Relaxed structures: R-3m RbLaSe2(10-14) on R-3m RbNdSe2(10-14)

1 cell of RbLaSe2(10-14) on 1 of RbNdSe2(10-14), with [1-210] along [1-210]; the film is strained by −0.3% and −2.2% in the plane and +0.7% along its normal. The learned potential PET-MAD placed the film on the substrate, for up to three pairs of terminations. DFT then relaxed up to 6 Å on each side of the interface, with the rest of the substrate held and the rest of the film rigid, and the same atoms of each slab alone.

The interface (6 La, 6 Nd, 12 Rb and 24 Se atoms), relaxed in r2SCAN+rVV10:
48
Lattice="4.3439 0 0 0 9.3783 0 0 0 50.4" pbc="T T F"
Se 0.003 1.818 7.292
Rb 2.178 8.514 7.333
Nd 2.172 3.738 7.67
Se 0 5.84 7.676
Se 2.171 3.883 10.585
Rb 0.002 1.235 10.692
Nd 4.343 5.985 10.677
Se 2.169 8.018 10.873
Se 0 6 13.734
Rb 2.172 3.342 13.932
Nd 2.172 8.031 13.932
Se 0 0.685 14.13
Se 2.172 8.011 16.913
Nd 0 0.665 17.111
Rb 0 5.354 17.111
Se 2.172 2.697 17.309
Se 4.341 0.691 20.102
Nd 2.169 2.722 20.297
Rb 2.168 7.414 20.297
Se 4.341 4.755 20.494
Se 2.168 2.75 23.29
Rb 4.343 0.104 23.494
Nd 4.339 4.777 23.476
Se 2.167 6.811 23.665
Se 4.335 4.793 26.474
Rb 2.163 2.185 26.708
La 2.163 6.859 26.691
Se 4.334 8.932 26.907
Se 2.16 6.899 29.737
Rb 4.332 4.28 29.938
La 4.332 8.968 29.941
Se 2.159 1.659 30.143
Se 4.332 9.012 32.979
La 2.157 1.691 33.179
Rb 2.158 6.383 33.179
Se 4.326 3.751 33.379
Se 2.16 1.725 36.226
La 4.329 3.783 36.425
Rb 4.329 8.474 36.425
Se 2.155 5.843 36.625
Se 4.328 3.795 39.469
Rb 2.157 1.197 39.657
La 2.155 5.835 39.674
Se 4.323 7.933 39.772
Se 2.157 5.975 42.67
La 4.324 8.08 42.684
Rb 4.331 3.296 42.998
Se 2.152 0.619 43.062

The strained slab of R-3m RbLaSe2(10-14) alone (6 La, 6 Rb and 12 Se atoms), relaxed in r2SCAN+rVV10:
24
Lattice="4.3439 0 0 0 9.3783 0 0 0 30.24" pbc="T T F"
Rb 2.156 2.191 6.9
Se 4.326 4.868 6.862
La 2.149 6.79 7.235
Se 4.32 8.892 7.244
Se 2.149 6.936 10.147
La 4.32 9.032 10.245
Rb 4.326 4.291 10.278
Se 2.148 1.69 10.453
Se 4.324 9.018 13.296
La 2.149 1.697 13.495
Rb 2.149 6.389 13.496
Se 4.318 3.757 13.695
Se 2.152 1.731 16.542
La 4.321 3.789 16.742
Rb 4.321 8.48 16.742
Se 2.146 5.849 16.942
Se 4.32 3.801 19.786
Rb 2.149 1.203 19.974
La 2.147 5.841 19.99
Se 4.315 7.939 20.088
Se 2.149 5.981 22.986
La 4.316 8.086 23
Rb 4.323 3.303 23.315
Se 2.143 0.625 23.378
